Relaxed structures: In0.5Al0.5Sb/In0.5Al0.5As0.25Sb0.75 on In0.5Al0.5As0.25Sb0.75(001)

Each layer is strained to the substrate's lattice, and an alloy is one quasirandom cell.

Bulk In0.5Al0.5Sb, strained in its (001) plane (In0.5Al0.5Sb), relaxed in r2SCAN+rVV10:
{"group": "C2", "cell": {"a": 12.456, "b": 12.456, "c": 12.909, "beta": 90.0}, "sites": [["Al", "4c", 0.1214, 0.625, 0.8714], ["Al", "4c", 0.1219, 0.625, 0.3785], ["Al", "4c", 0.125, 0.3784, 0.6214], ["Al", "4c", 0.125, 0.8716, 0.6216], ["In", "4c", 0.125, 0.8714, 0.1282], ["In", "4c", 0.125, 0.3786, 0.1286], ["In", "4c", 0.1285, 0.125, 0.3783], ["In", "4c", 0.1289, 0.125, 0.8716], ["Sb", "2a", 0, 0.2498, 0], ["Sb", "2a", 0, 0.7391, 0], ["Sb", "2b", 0, 0.2605, 0.5], ["Sb", "2b", 0, 0.7497, 0.5], ["Sb", "4c", 0.0052, 0.5055, 0.7423], ["Sb", "4c", 0.0054, 0.9947, 0.7424], ["Sb", "4c", 0.2393, 0.7503, 0.75], ["Sb", "4c", 0.2446, 0.5052, 0.9922], ["Sb", "4c", 0.2446, 0.4946, 0.4926], ["Sb", "4c", 0.2499, 0.7502, 0.2652]]}

Bulk In0.5Al0.5As0.25Sb0.75, strained in its (001) plane (8 Al, 4 As, 8 In and 12 Sb atoms), relaxed in r2SCAN+rVV10:
32
Lattice="8.8077 0 0 0 8.8077 0 0 0 12.4193" pbc="T T T"
Al 4.425 8.788 0.644
Al 4.434 4.423 0.656
Al 8.777 4.421 0.835
In 8.787 8.788 0.82
Sb 2.25 4.485 2.194
Sb 6.549 4.387 2.298
Sb 2.347 8.739 2.293
Sb 6.454 0.031 2.399
Al 2.252 6.58 3.809
Al 6.556 6.57 3.828
In 2.327 2.242 3.888
Al 6.45 2.259 3.932
Sb 0.013 6.581 5.263
Sb 8.719 2.221 5.363
Sb 4.391 6.486 5.372
As 4.483 2.333 5.454
In 4.438 0.071 6.851
Al 4.341 4.326 6.951
In 8.771 8.774 6.997
In 0.074 4.429 7.079
As 2.366 4.381 8.459
Sb 2.256 0.015 8.562
Sb 6.463 4.481 8.559
Sb 6.544 8.718 8.671
In 2.346 2.319 10.133
In 2.356 6.485 10.103
In 6.483 2.232 10.215
Al 6.442 6.562 10.21
Sb 8.732 6.495 11.603
Sb 0.028 2.306 11.703
As 4.487 6.587 11.736
As 4.392 2.217 11.829

A superlattice of the two layers (26 Al, 5 As, 22 In and 43 Sb atoms), relaxed in r2SCAN:
96
Lattice="8.8077 0 0 0 8.8077 0 0 0 37.9927" pbc="T T T"
Al 4.451 0.086 0.686
Al 4.45 4.307 0.695
Al 8.783 4.424 0.721
In 8.785 8.782 0.775
Sb 2.22 4.38 2.166
Sb 2.331 0.029 2.279
Sb 6.604 4.474 2.276
Sb 6.493 8.741 2.386
In 2.265 6.572 3.917
Al 6.559 6.572 3.923
In 2.238 2.243 3.971
In 6.588 2.238 3.975
Sb 8.724 6.602 5.466
Sb 0.01 2.2 5.633
Sb 4.507 6.508 5.611
Sb 4.411 2.3 5.726
Al 4.437 4.44 7.279
In 8.779 4.452 7.267
In 4.437 8.775 7.272
In 8.775 8.754 7.264
Sb 2.295 4.509 8.843
Sb 6.514 4.413 8.942
Sb 2.2 8.711 8.941
Sb 6.608 8.807 9.04
In 2.231 2.235 10.498
Al 6.576 2.235 10.504
Al 2.233 6.577 10.504
Al 6.578 6.581 10.507
Sb 0.001 6.504 11.976
Sb 8.714 2.306 12.072
Sb 4.405 6.61 12.077
Sb 4.498 2.199 12.172
Al 4.425 4.436 13.64
In 8.776 8.779 13.624
Al 8.777 4.438 13.655
Al 4.431 8.777 13.661
Sb 2.206 4.417 15.119
Sb 6.589 4.51 15.206
Sb 2.275 8.805 15.204
Sb 6.526 8.713 15.298
In 2.231 2.233 16.87
In 6.57 2.235 16.855
In 2.21 6.585 16.897
Al 6.579 6.582 16.882
Sb 8.796 2.277 18.528
Sb 8.699 6.542 18.488
Sb 4.496 6.601 18.539
Sb 4.407 2.209 18.627
Al 4.423 4.431 20.096
Al 8.76 4.411 20.087
Al 4.441 8.785 20.095
In 8.748 0.005 20.157
Sb 2.19 4.483 21.554
Sb 6.586 4.385 21.666
Sb 2.304 8.742 21.664
Sb 6.474 0.035 21.824
Al 2.215 6.578 23.18
Al 6.573 6.558 23.219
In 2.293 2.245 23.265
Al 6.462 2.274 23.33
Sb 4.377 6.479 24.727
Sb 0.009 6.575 24.676
Sb 8.712 2.222 24.778
As 4.468 2.339 24.822
In 4.433 0.067 26.221
Al 4.334 4.328 26.33
In 8.762 8.769 26.403
In 0.075 4.426 26.489
As 2.373 4.381 27.855
Sb 2.258 0.015 27.952
Sb 6.453 4.483 27.951
Sb 6.528 8.714 28.068
In 2.349 2.318 29.531
In 2.357 6.485 29.498
In 6.483 2.234 29.612
Al 6.439 6.557 29.612
Sb 8.735 6.48 31.006
Sb 0.031 2.32 31.106
As 4.483 6.582 31.135
As 4.391 2.213 31.229
Al 4.435 4.418 32.477
Al 4.42 8.783 32.464
In 8.806 8.786 32.618
Al 8.781 4.42 32.687
Sb 2.273 4.482 34.044
Sb 6.531 4.382 34.138
Sb 2.346 8.731 34.124
Sb 6.473 0.024 34.179
Al 6.552 6.593 35.636
In 2.353 2.229 35.733
Al 6.451 2.218 35.738
Al 2.273 6.581 35.661
Sb 0.001 6.534 37.082
Sb 8.714 2.269 37.169
Sb 4.422 6.595 37.243
As 4.52 2.205 37.315
